Relaxed surfaces of Ba5Ru2O10 (P63/mmc)

Miller indices refer to the conventional cell with roughly a = 6.0 Å, c = 18.0 Å. A slab's termination, or an adsorbate's site, needn't be the most stable one. Unless it was free, the lattice is the bulk crystal's, which may come from another functional.

A (10-11) slab with H added as an adsorbate (40 Ba, 1 H, 80 O and 16 Ru atoms, net moment 0.5 μB), relaxed in RPBE with the first 85 atoms held:
137
Lattice="12.2874 0 0 3.0862 18.7498 0 0 0 26.0183" pbc="T T F"
O 1.24 1.168 7.321
O 7.398 1.204 7.323
O 12.228 3.739 7.323
O 6.076 3.785 7.32
Ba 3.052 3.537 7.41
Ba 9.198 3.522 7.404
O 3.128 10.507 7.416
O 9.141 10.514 7.414
O 4.534 1.331 7.467
O 10.674 1.313 7.473
O 12.266 8.484 7.49
Ba 12.3 10.836 7.536
Ba 8.669 17.83 7.507
Ba 14.782 17.799 7.503
Ba 6.16 10.976 7.786
Ba 2.61 7.889 7.938
Ba 9.704 7.905 7.878
Ru 12.247 2.049 8.369
Ru 6.099 2.08 8.363
O 7.52 5.958 8.631
O 1.425 5.771 8.716
O 10.799 5.77 8.735
O 4.69 5.963 8.653
Ba 12.297 14.843 8.816
Ba 6.155 14.893 8.83
O 3.177 15.231 8.801
O 9.312 15.226 8.799
O 4.511 12.604 8.941
O 7.778 12.644 8.922
O 10.598 12.611 8.949
O 13.983 12.65 8.927
Ru 6.108 4.756 9.098
Ru 12.256 4.61 9.161
Ru 3.071 11.105 9.223
Ru 9.223 11.103 9.224
O 6.811 17.184 9.187
O 12.935 17.165 9.171
O 7.508 3.138 9.445
O 1.383 3.052 9.495
O 4.752 3.17 9.539
O 6.131 0.522 9.646
O 12.275 0.522 9.646
O 10.894 3.081 9.605
O 1.663 9.875 9.72
O 4.469 9.868 9.72
O 7.806 9.875 9.72
O 10.613 9.868 9.72
Ba 3.055 0.798 9.889
Ba 9.199 0.798 9.889
Ru 3.07 13.74 10.023
Ru 9.213 13.74 10.023
Ba 6.139 7.897 10.145
Ba 12.283 7.897 10.145
O 6.131 5.155 11.02
O 12.275 5.155 11.02
Ba 3.062 17.021 10.991
Ba 9.206 17.021 10.991
Ba 3.055 4.791 11.072
Ba 9.199 4.791 11.072
O 3.071 11.983 11.112
O 9.215 11.983 11.112
O 4.469 14.514 11.098
O 7.806 14.508 11.093
O 10.613 14.514 11.098
O 13.95 14.508 11.093
Ba 6.132 11.917 11.332
Ba 12.276 11.917 11.332
O 3.057 7.103 11.759
O 9.201 7.103 11.759
Ba 6.127 2.289 12.186
Ba 12.27 2.289 12.186
O 3.044 2.224 12.407
O 9.188 2.224 12.407
Ba 3.06 9.415 12.446
Ba 9.203 9.415 12.446
O 4.732 18.442 12.421
O 7.539 18.448 12.425
O 10.876 18.442 12.421
O 13.682 18.448 12.425
O 6.128 9.051 12.499
O 12.271 9.051 12.499
Ba 6.139 15.935 12.528
Ba 12.283 15.935 12.528
Ba 6.119 6.309 13.373
Ba 12.263 6.309 13.373
Ru 3.061 0.499 13.547
Ru 9.205 0.487 13.549
Ba 3.106 13.454 13.613
Ba 9.115 13.465 13.613
O 10.963 11.251 13.807
O 7.599 4.201 13.931
O 1.643 4.279 13.86
O 10.454 4.357 13.857
O 4.807 11.073 13.95
O 6.238 13.684 13.869
O 4.459 4.351 14.078
O 7.55 11.055 14.085
O 13.726 11.162 14.095
O 12.538 13.8 14.082
Ru 9.137 3.048 14.345
O 9.888 15.756 14.335
Ru 3.036 3.031 14.375
Ru 6.128 9.463 14.406
Ru 12.268 9.637 14.359
O 3.797 15.767 14.399
O 1.622 1.545 14.614
O 4.511 1.598 14.637
O 10.597 1.618 14.606
Ba 9.197 18.091 14.636
O 7.755 1.502 14.669
O 10.773 8.506 14.743
O 6.267 17.74 14.744
O 12.406 17.723 14.737
Ba 3.096 18.111 14.663
O 13.658 8.439 14.835
O 7.495 8.232 14.891
O 4.649 8.324 14.863
Ru 12.203 12.129 15.109
Ru 6.145 12.149 15.153
Ba 2.572 6.192 15.598
Ba 9.708 6.266 15.666
Ba 6.136 3.205 15.838
Ba 12.269 3.328 16.002
O 12.226 5.721 16.017
O 4.576 12.889 16.029
O 10.666 12.921 15.997
Ba 5.604 15.181 16.023
Ba 11.653 15.24 16.028
Ba 3.285 10.537 16.062
Ba 9.184 10.712 16.132
O 2.947 3.593 16.197
O 9.082 3.663 16.152
O 6.085 10.433 16.2
O 12.099 10.491 16.207
O 7.446 12.985 16.22
O 13.483 12.974 16.563
H 13.149 12.535 17.364

A (10-11) slab with H added as an adsorbate (40 Ba, 1 H, 80 O and 16 Ru atoms, net moment 0.2 μB), relaxed in RPBE with the first 85 atoms held:
137
Lattice="12.2874 0 0 3.0862 18.7498 0 0 0 26.0183" pbc="T T F"
O 1.24 1.168 7.321
O 7.398 1.204 7.323
O 12.228 3.739 7.323
O 6.076 3.785 7.32
Ba 3.052 3.537 7.41
Ba 9.198 3.522 7.404
O 3.128 10.507 7.416
O 9.141 10.514 7.414
O 4.534 1.331 7.467
O 10.674 1.313 7.473
O 12.266 8.484 7.49
Ba 12.3 10.836 7.536
Ba 8.669 17.83 7.507
Ba 14.782 17.799 7.503
Ba 6.16 10.976 7.786
Ba 2.61 7.889 7.938
Ba 9.704 7.905 7.878
Ru 12.247 2.049 8.369
Ru 6.099 2.08 8.363
O 7.52 5.958 8.631
O 1.425 5.771 8.716
O 10.799 5.77 8.735
O 4.69 5.963 8.653
Ba 12.297 14.843 8.816
Ba 6.155 14.893 8.83
O 3.177 15.231 8.801
O 9.312 15.226 8.799
O 4.511 12.604 8.941
O 7.778 12.644 8.922
O 10.598 12.611 8.949
O 13.983 12.65 8.927
Ru 6.108 4.756 9.098
Ru 12.256 4.61 9.161
Ru 3.071 11.105 9.223
Ru 9.223 11.103 9.224
O 6.811 17.184 9.187
O 12.935 17.165 9.171
O 7.508 3.138 9.445
O 1.383 3.052 9.495
O 4.752 3.17 9.539
O 6.131 0.522 9.646
O 12.275 0.522 9.646
O 10.894 3.081 9.605
O 1.663 9.875 9.72
O 4.469 9.868 9.72
O 7.806 9.875 9.72
O 10.613 9.868 9.72
Ba 3.055 0.798 9.889
Ba 9.199 0.798 9.889
Ru 3.07 13.74 10.023
Ru 9.213 13.74 10.023
Ba 6.139 7.897 10.145
Ba 12.283 7.897 10.145
O 6.131 5.155 11.02
O 12.275 5.155 11.02
Ba 3.062 17.021 10.991
Ba 9.206 17.021 10.991
Ba 3.055 4.791 11.072
Ba 9.199 4.791 11.072
O 3.071 11.983 11.112
O 9.215 11.983 11.112
O 4.469 14.514 11.098
O 7.806 14.508 11.093
O 10.613 14.514 11.098
O 13.95 14.508 11.093
Ba 6.132 11.917 11.332
Ba 12.276 11.917 11.332
O 3.057 7.103 11.759
O 9.201 7.103 11.759
Ba 6.127 2.289 12.186
Ba 12.27 2.289 12.186
O 3.044 2.224 12.407
O 9.188 2.224 12.407
Ba 3.06 9.415 12.446
Ba 9.203 9.415 12.446
O 4.732 18.442 12.421
O 7.539 18.448 12.425
O 10.876 18.442 12.421
O 13.682 18.448 12.425
O 6.128 9.051 12.499
O 12.271 9.051 12.499
Ba 6.139 15.935 12.528
Ba 12.283 15.935 12.528
Ba 6.119 6.309 13.373
Ba 12.263 6.309 13.373
Ru 3.066 0.504 13.549
Ru 9.211 0.5 13.549
Ba 9.196 13.449 13.658
Ba 3.075 13.458 13.652
O 1.615 4.314 13.915
O 10.554 4.33 13.893
O 10.958 11.146 13.919
O 6.264 13.656 13.881
O 12.44 13.737 13.908
O 7.694 4.31 14.023
O 4.487 4.374 14.046
O 4.8 11.045 13.971
O 7.545 10.998 14.113
O 13.699 11.081 14.067
Ru 3.043 3.021 14.382
Ru 9.182 3.015 14.374
Ru 6.108 9.45 14.412
Ru 12.251 9.554 14.372
O 9.928 15.746 14.385
O 3.811 15.759 14.388
O 1.617 1.55 14.635
O 4.528 1.593 14.619
O 10.645 1.606 14.609
Ba 9.233 18.074 14.646
O 7.742 1.533 14.66
O 6.271 17.742 14.739
O 12.407 17.739 14.74
Ba 3.11 18.106 14.663
O 4.655 8.244 14.828
O 10.762 8.411 14.791
O 7.469 8.167 14.882
O 13.63 8.3 14.856
Ru 6.161 12.112 15.171
Ru 12.32 12.179 15.161
Ba 2.92 6.281 15.32
Ba 9.34 6.278 15.373
Ba 6.121 3.195 15.829
Ba 12.262 3.395 15.915
O 10.763 12.931 16.05
Ba 5.645 15.157 16.014
Ba 11.781 15.208 16.021
Ba 3.13 10.693 16.138
Ba 9.326 10.705 16.14
O 4.61 12.888 16.052
O 3.008 3.618 16.175
O 9.18 3.611 16.168
O 6.048 10.393 16.198
O 12.205 10.461 16.182
O 7.482 12.934 16.219
O 13.637 12.968 16.233
O 12.094 5.906 16.264
H 12.25 6.864 16.343

A (10-11) slab (40 Ba, 80 O and 16 Ru atoms), relaxed in RPBE with the first 85 atoms held:
136
Lattice="12.2874 0 0 3.0862 18.7498 0 0 0 26.0183" pbc="T T F"
O 1.24 1.168 7.321
O 7.398 1.204 7.323
O 12.228 3.739 7.323
O 6.076 3.785 7.32
Ba 3.052 3.537 7.41
Ba 9.198 3.522 7.404
O 3.128 10.507 7.416
O 9.141 10.514 7.414
O 4.534 1.331 7.467
O 10.674 1.313 7.473
O 12.266 8.484 7.49
Ba 12.3 10.836 7.536
Ba 8.669 17.83 7.507
Ba 14.782 17.799 7.503
Ba 6.16 10.976 7.786
Ba 2.61 7.889 7.938
Ba 9.704 7.905 7.878
Ru 12.247 2.049 8.369
Ru 6.099 2.08 8.363
O 7.52 5.958 8.631
O 1.425 5.771 8.716
O 10.799 5.77 8.735
O 4.69 5.963 8.653
Ba 12.297 14.843 8.816
Ba 6.155 14.893 8.83
O 3.177 15.231 8.801
O 9.312 15.226 8.799
O 4.511 12.604 8.941
O 7.778 12.644 8.922
O 10.598 12.611 8.949
O 13.983 12.65 8.927
Ru 6.108 4.756 9.098
Ru 12.256 4.61 9.161
Ru 3.071 11.105 9.223
Ru 9.223 11.103 9.224
O 6.811 17.184 9.187
O 12.935 17.165 9.171
O 7.508 3.138 9.445
O 1.383 3.052 9.495
O 4.752 3.17 9.539
O 6.131 0.522 9.646
O 12.275 0.522 9.646
O 10.894 3.081 9.605
O 1.663 9.875 9.72
O 4.469 9.868 9.72
O 7.806 9.875 9.72
O 10.613 9.868 9.72
Ba 3.055 0.798 9.889
Ba 9.199 0.798 9.889
Ru 3.07 13.74 10.023
Ru 9.213 13.74 10.023
Ba 6.139 7.897 10.145
Ba 12.283 7.897 10.145
O 6.131 5.155 11.02
O 12.275 5.155 11.02
Ba 3.062 17.021 10.991
Ba 9.206 17.021 10.991
Ba 3.055 4.791 11.072
Ba 9.199 4.791 11.072
O 3.071 11.983 11.112
O 9.215 11.983 11.112
O 4.469 14.514 11.098
O 7.806 14.508 11.093
O 10.613 14.514 11.098
O 13.95 14.508 11.093
Ba 6.132 11.917 11.332
Ba 12.276 11.917 11.332
O 3.057 7.103 11.759
O 9.201 7.103 11.759
Ba 6.127 2.289 12.186
Ba 12.27 2.289 12.186
O 3.044 2.224 12.407
O 9.188 2.224 12.407
Ba 3.06 9.415 12.446
Ba 9.203 9.415 12.446
O 4.732 18.442 12.421
O 7.539 18.448 12.425
O 10.876 18.442 12.421
O 13.682 18.448 12.425
O 6.128 9.051 12.499
O 12.271 9.051 12.499
Ba 6.139 15.935 12.528
Ba 12.283 15.935 12.528
Ba 6.119 6.309 13.373
Ba 12.263 6.309 13.373
Ru 3.066 0.483 13.534
Ru 9.211 0.481 13.542
Ba 3.074 13.462 13.657
Ba 9.193 13.454 13.658
O 1.637 4.268 13.85
O 7.578 4.169 13.918
O 10.437 4.36 13.857
O 10.949 11.173 13.898
O 6.247 13.679 13.865
O 12.413 13.771 13.894
O 4.792 11.066 13.96
O 13.699 11.145 14.034
O 4.463 4.345 14.063
O 7.545 11.029 14.098
Ru 9.133 3.054 14.342
Ru 3.039 3.052 14.368
Ru 6.108 9.445 14.42
Ru 12.263 9.595 14.357
O 3.805 15.789 14.366
O 9.916 15.771 14.36
O 1.655 1.523 14.61
O 4.493 1.583 14.62
O 10.594 1.615 14.592
O 7.767 1.479 14.666
O 6.273 17.735 14.736
O 12.43 17.727 14.738
Ba 3.099 18.097 14.695
Ba 9.223 18.061 14.675
O 1.401 8.399 14.806
O 10.779 8.462 14.788
O 7.477 8.203 14.89
O 4.651 8.271 14.851
Ru 12.307 12.201 15.144
Ru 6.151 12.122 15.152
Ba 2.628 6.281 15.559
Ba 9.712 6.293 15.699
Ba 6.147 3.191 15.838
Ba 12.298 3.349 16.02
O 12.21 5.708 16.018
O 4.59 12.899 16.033
O 10.738 12.946 16.032
Ba 5.65 15.135 16.021
Ba 11.786 15.197 16.028
O 9.056 3.652 16.147
Ba 3.135 10.664 16.096
Ba 9.298 10.72 16.116
O 2.955 3.598 16.184
O 6.057 10.418 16.196
O 12.222 10.498 16.173
O 7.462 12.97 16.205
O 13.597 13.032 16.221

A (10-11) slab with H added as an adsorbate (40 Ba, 1 H, 80 O and 16 Ru atoms, net moment 1 μB), relaxed in r2SCAN with the first 69 atoms held:
137
Lattice="11.9354 0 0 2.9883 18.6235 0 0 0 25.7349" pbc="T T F"
O 7.441 1.439 7.298
O 10.429 1.377 7.293
Ba 8.965 3.645 7.332
O 11.989 3.711 7.315
O 5.896 3.83 7.277
O 2.989 10.57 7.299
O 8.944 10.562 7.298
O 1.328 1.156 7.372
O 4.605 1.25 7.38
Ba 2.956 3.553 7.368
Ba 14.255 17.674 7.355
Ba 9.561 17.758 7.399
O 11.947 8.442 7.516
Ba 11.935 10.791 7.455
Ba 5.975 11.057 7.605
Ba 2.605 7.903 7.941
Ba 9.318 7.92 7.95
Ru 11.901 2.005 8.294
Ru 5.977 2.118 8.287
O 11.903 17.203 8.386
O 10.503 5.77 8.641
O 4.537 5.965 8.601
O 7.349 5.988 8.57
O 1.471 5.73 8.662
Ba 11.912 14.718 8.699
Ba 5.963 14.985 8.743
O 2.919 15.239 8.728
O 8.99 15.217 8.709
O 7.565 12.65 8.833
O 10.306 12.607 8.847
O 4.364 12.67 8.833
O 13.568 12.621 8.851
Ru 5.955 4.787 9.029
Ru 11.935 4.635 9.096
Ru 2.996 11.128 9.083
Ru 8.939 11.126 9.083
O 4.639 3.175 9.44
O 7.311 3.237 9.404
O 11.73 0.447 9.505
O 6.119 0.61 9.54
O 1.303 3.032 9.498
O 10.58 3.104 9.472
O 4.449 9.935 9.451
O 7.49 9.922 9.45
O 1.652 9.918 9.607
O 10.286 9.913 9.606
Ba 2.979 0.893 9.807
Ba 8.947 0.893 9.807
Ru 2.983 13.73 9.929
Ru 8.951 13.73 9.929
O 5.84 16.983 9.936
Ba 5.966 7.904 10.04
Ba 11.934 7.904 10.04
Ba 2.979 4.83 10.944
Ba 8.947 4.83 10.944
O 5.964 5.191 10.917
O 11.931 5.191 10.917
Ba 2.981 16.977 10.866
Ba 8.949 16.977 10.866
O 2.984 11.992 11.001
O 8.951 11.992 11.001
O 4.365 14.488 10.979
O 7.567 14.485 10.978
O 10.332 14.488 10.979
O 13.535 14.485 10.978
Ba 5.966 11.934 11.204
Ba 11.933 11.934 11.204
O 2.979 7.158 11.617
O 8.947 7.158 11.617
Ba 5.976 2.437 11.892
Ba 11.928 2.517 11.993
Ba 8.956 9.476 12.233
O 8.928 2.313 12.281
O 3.03 2.382 12.309
O 5.951 9.088 12.33
O 11.904 9.347 12.274
Ba 2.965 9.469 12.269
O 13.306 18.407 12.342
O 10.572 18.514 12.286
O 7.387 18.605 12.32
Ba 6.076 16.081 12.382
O 4.555 18.546 12.382
Ba 11.742 15.973 12.552
Ba 11.921 6.597 13.11
Ba 5.981 6.484 13.154
O 8.977 16.054 13.289
Ru 8.946 0.602 13.395
Ru 3.004 0.67 13.404
Ba 3.005 13.46 13.44
Ba 8.889 13.568 13.498
O 10.293 4.429 13.568
O 1.636 4.474 13.597
O 7.503 4.433 13.731
O 5.856 13.764 13.694
O 4.428 4.506 13.809
O 4.616 11.114 13.808
O 7.271 11.161 13.755
O 13.3 11.308 13.804
O 10.607 11.454 13.827
O 12.159 14.043 13.93
Ru 8.945 3.236 14.14
Ru 2.99 3.29 14.183
Ru 5.955 9.568 14.198
Ru 11.911 9.816 14.16
O 10.303 1.742 14.421
O 7.58 1.706 14.457
O 1.646 1.793 14.457
O 4.364 1.763 14.495
O 1.402 8.619 14.506
O 10.43 8.675 14.494
Ba 8.943 18.088 14.531
O 7.399 8.412 14.647
O 11.95 17.744 14.619
O 5.997 17.785 14.595
Ba 3.031 18.294 14.556
O 4.568 8.368 14.67
Ru 5.962 12.24 14.929
O 3.123 15.787 14.931
Ru 12.035 12.351 15.003
Ba 9.337 6.443 15.231
Ba 2.6 6.473 15.231
Ba 5.987 3.371 15.61
O 11.878 5.988 15.613
Ba 11.93 3.627 15.746
Ba 8.896 10.593 15.764
O 7.359 13.063 15.84
Ba 5.412 15.243 15.849
O 8.956 3.846 15.913
O 6.02 10.522 15.941
Ba 2.97 10.689 15.903
O 4.51 12.92 15.92
O 2.939 3.89 15.955
O 11.854 10.581 15.976
Ba 12.786 15.341 16.004
O 13.454 12.934 16.07
O 10.64 13.396 16.106
H 10.568 12.995 16.979

A (10-11) slab with H added as an adsorbate (40 Ba, 1 H, 80 O and 16 Ru atoms, net moment 1 μB), relaxed in r2SCAN with the first 69 atoms held:
137
Lattice="11.9354 0 0 2.9883 18.6235 0 0 0 25.7349" pbc="T T F"
O 7.441 1.439 7.298
O 10.429 1.377 7.293
Ba 8.965 3.645 7.332
O 11.989 3.711 7.315
O 5.896 3.83 7.277
O 2.989 10.57 7.299
O 8.944 10.562 7.298
O 1.328 1.156 7.372
O 4.605 1.25 7.38
Ba 2.956 3.553 7.368
Ba 14.255 17.674 7.355
Ba 9.561 17.758 7.399
O 11.947 8.442 7.516
Ba 11.935 10.791 7.455
Ba 5.975 11.057 7.605
Ba 2.605 7.903 7.941
Ba 9.318 7.92 7.95
Ru 11.901 2.005 8.294
Ru 5.977 2.118 8.287
O 11.903 17.203 8.386
O 10.503 5.77 8.641
O 4.537 5.965 8.601
O 7.349 5.988 8.57
O 1.471 5.73 8.662
Ba 11.912 14.718 8.699
Ba 5.963 14.985 8.743
O 2.919 15.239 8.728
O 8.99 15.217 8.709
O 7.565 12.65 8.833
O 10.306 12.607 8.847
O 4.364 12.67 8.833
O 13.568 12.621 8.851
Ru 5.955 4.787 9.029
Ru 11.935 4.635 9.096
Ru 2.996 11.128 9.083
Ru 8.939 11.126 9.083
O 4.639 3.175 9.44
O 7.311 3.237 9.404
O 11.73 0.447 9.505
O 6.119 0.61 9.54
O 1.303 3.032 9.498
O 10.58 3.104 9.472
O 4.449 9.935 9.451
O 7.49 9.922 9.45
O 1.652 9.918 9.607
O 10.286 9.913 9.606
Ba 2.979 0.893 9.807
Ba 8.947 0.893 9.807
Ru 2.983 13.73 9.929
Ru 8.951 13.73 9.929
O 5.84 16.983 9.936
Ba 5.966 7.904 10.04
Ba 11.934 7.904 10.04
Ba 2.979 4.83 10.944
Ba 8.947 4.83 10.944
O 5.964 5.191 10.917
O 11.931 5.191 10.917
Ba 2.981 16.977 10.866
Ba 8.949 16.977 10.866
O 2.984 11.992 11.001
O 8.951 11.992 11.001
O 4.365 14.488 10.979
O 7.567 14.485 10.978
O 10.332 14.488 10.979
O 13.535 14.485 10.978
Ba 5.966 11.934 11.204
Ba 11.933 11.934 11.204
O 2.979 7.158 11.617
O 8.947 7.158 11.617
Ba 6.023 2.383 11.891
Ba 11.884 2.453 11.98
O 10.554 18.506 12.227
O 4.371 0.016 12.325
O 8.958 2.328 12.28
O 2.996 2.422 12.347
O 5.951 9.124 12.313
O 11.931 9.267 12.273
Ba 2.979 9.483 12.257
Ba 8.939 9.492 12.256
O 13.31 18.347 12.303
Ba 6.084 16.102 12.38
O 4.546 18.584 12.371
Ba 11.748 16.047 12.557
Ba 5.951 6.478 13.093
Ba 11.923 6.543 13.07
O 8.974 16.052 13.298
Ru 8.941 0.63 13.41
Ru 2.976 0.691 13.417
Ba 2.988 13.454 13.437
Ba 8.902 13.588 13.475
O 10.326 4.469 13.626
O 1.592 4.522 13.675
O 7.522 4.494 13.735
O 5.826 13.785 13.698
O 4.613 11.131 13.799
O 7.273 11.182 13.769
O 10.618 11.335 13.762
O 13.283 11.255 13.802
O 4.385 4.563 13.855
O 12.126 13.918 13.851
Ru 11.916 9.744 14.13
Ru 8.95 3.216 14.163
Ru 2.964 3.301 14.224
Ru 5.961 9.594 14.185
O 7.524 1.784 14.449
O 1.616 1.816 14.496
O 4.327 1.796 14.522
O 10.355 1.816 14.481
O 10.471 8.583 14.517
Ba 8.987 18.136 14.486
Ba 2.944 18.289 14.51
O 4.566 8.386 14.64
O 7.366 8.395 14.601
O 1.386 8.545 14.562
O 5.956 17.795 14.584
O 11.936 17.769 14.636
Ru 5.946 12.263 14.928
Ba 9.087 6.443 15.027
Ru 11.945 12.346 15
O 3.021 15.764 14.951
Ba 2.809 6.482 15.115
Ba 6.006 3.399 15.615
Ba 11.893 3.638 15.694
O 11.872 6.192 15.842
O 7.327 13.098 15.847
Ba 5.35 15.272 15.843
O 8.938 3.887 15.925
H 11.887 7.155 15.926
O 6.011 10.536 15.931
O 11.853 10.588 15.929
Ba 2.97 10.712 15.904
Ba 8.962 10.824 15.858
O 4.485 12.927 15.918
O 10.561 13.14 15.927
O 2.898 3.918 15.987
O 13.409 12.928 16.037
Ba 12.697 15.302 15.994

A (10-11) slab with H added as an adsorbate (40 Ba, 1 H, 80 O and 16 Ru atoms, net moment 1 μB), relaxed in HSE06+D4 with the first 69 atoms held:
137
Lattice="11.9354 0 0 2.9883 18.6235 0 0 0 25.7349" pbc="T T F"
O 7.441 1.439 7.298
O 10.429 1.377 7.293
Ba 8.965 3.645 7.332
O 11.989 3.711 7.315
O 5.896 3.83 7.277
O 2.989 10.57 7.299
O 8.944 10.562 7.298
O 1.328 1.156 7.372
O 4.605 1.25 7.38
Ba 2.956 3.553 7.368
Ba 14.255 17.674 7.355
Ba 9.561 17.758 7.399
O 11.947 8.442 7.516
Ba 11.935 10.791 7.455
Ba 5.975 11.057 7.605
Ba 2.605 7.903 7.941
Ba 9.318 7.92 7.95
Ru 11.901 2.005 8.294
Ru 5.977 2.118 8.287
O 11.903 17.203 8.386
O 10.503 5.77 8.641
O 4.537 5.965 8.601
O 7.349 5.988 8.57
O 1.471 5.73 8.662
Ba 11.912 14.718 8.699
Ba 5.963 14.985 8.743
O 2.919 15.239 8.728
O 8.99 15.217 8.709
O 7.565 12.65 8.833
O 10.306 12.607 8.847
O 4.364 12.67 8.833
O 13.568 12.621 8.851
Ru 5.955 4.787 9.029
Ru 11.935 4.635 9.096
Ru 2.996 11.128 9.083
Ru 8.939 11.126 9.083
O 4.639 3.175 9.44
O 7.311 3.237 9.404
O 11.73 0.447 9.505
O 6.119 0.61 9.54
O 1.303 3.032 9.498
O 10.58 3.104 9.472
O 4.449 9.935 9.451
O 7.49 9.922 9.45
O 1.652 9.918 9.607
O 10.286 9.913 9.606
Ba 2.979 0.893 9.807
Ba 8.947 0.893 9.807
Ru 2.983 13.73 9.929
Ru 8.951 13.73 9.929
O 5.84 16.983 9.936
Ba 5.966 7.904 10.04
Ba 11.934 7.904 10.04
Ba 2.979 4.83 10.944
Ba 8.947 4.83 10.944
O 5.964 5.191 10.917
O 11.931 5.191 10.917
Ba 2.981 16.977 10.866
Ba 8.949 16.977 10.866
O 2.984 11.992 11.001
O 8.951 11.992 11.001
O 4.365 14.488 10.979
O 7.567 14.485 10.978
O 10.332 14.488 10.979
O 13.535 14.485 10.978
Ba 5.966 11.934 11.204
Ba 11.933 11.934 11.204
O 2.979 7.158 11.617
O 8.947 7.158 11.617
Ba 6.035 2.361 11.839
Ba 11.883 2.455 11.937
O 11.942 9.258 12.242
Ba 2.978 9.472 12.225
Ba 8.939 9.483 12.218
O 10.557 18.478 12.191
O 4.364 0.028 12.298
O 8.961 2.312 12.257
O 3.005 2.426 12.321
O 5.95 9.09 12.288
Ba 6.085 16.11 12.341
O 13.309 18.31 12.274
O 4.554 18.604 12.338
Ba 11.744 16.046 12.534
Ba 11.934 6.537 13.035
Ba 5.947 6.459 13.067
O 8.944 16.05 13.277
Ru 8.945 0.604 13.37
Ru 2.976 0.694 13.373
Ba 2.99 13.433 13.379
Ba 8.891 13.601 13.435
O 1.602 4.518 13.62
O 10.318 4.455 13.563
O 5.821 13.751 13.638
O 7.534 4.476 13.677
O 4.623 11.105 13.745
O 7.257 11.157 13.714
O 10.644 11.331 13.699
O 4.378 4.559 13.831
O 13.277 11.243 13.762
O 12.154 13.91 13.814
Ru 8.955 3.224 14.108
Ru 5.96 9.571 14.138
Ru 11.917 9.735 14.078
Ru 2.958 3.309 14.178
O 1.624 1.827 14.434
O 7.556 1.789 14.401
O 10.331 1.819 14.425
Ba 8.997 18.14 14.42
Ba 2.939 18.303 14.446
O 4.306 1.806 14.478
O 13.304 8.546 14.517
O 10.476 8.596 14.451
O 5.952 17.82 14.521
O 4.578 8.378 14.591
O 7.351 8.387 14.552
O 11.926 17.763 14.585
Ba 9.09 6.459 14.918
Ru 5.944 12.241 14.858
Ru 11.947 12.343 14.94
O 3.039 15.774 14.885
Ba 2.812 6.491 15.024
Ba 6.009 3.372 15.528
Ba 11.897 3.635 15.613
O 8.952 3.897 15.837
O 11.848 6.176 15.76
Ba 2.969 10.722 15.836
Ba 8.972 10.828 15.774
O 4.494 12.907 15.836
O 7.311 13.068 15.763
O 10.562 13.115 15.84
Ba 5.335 15.241 15.756
O 2.862 3.921 15.915
H 11.885 7.132 15.877
O 6.006 10.527 15.857
O 11.842 10.59 15.852
Ba 12.753 15.285 15.923
O 13.39 12.91 15.987
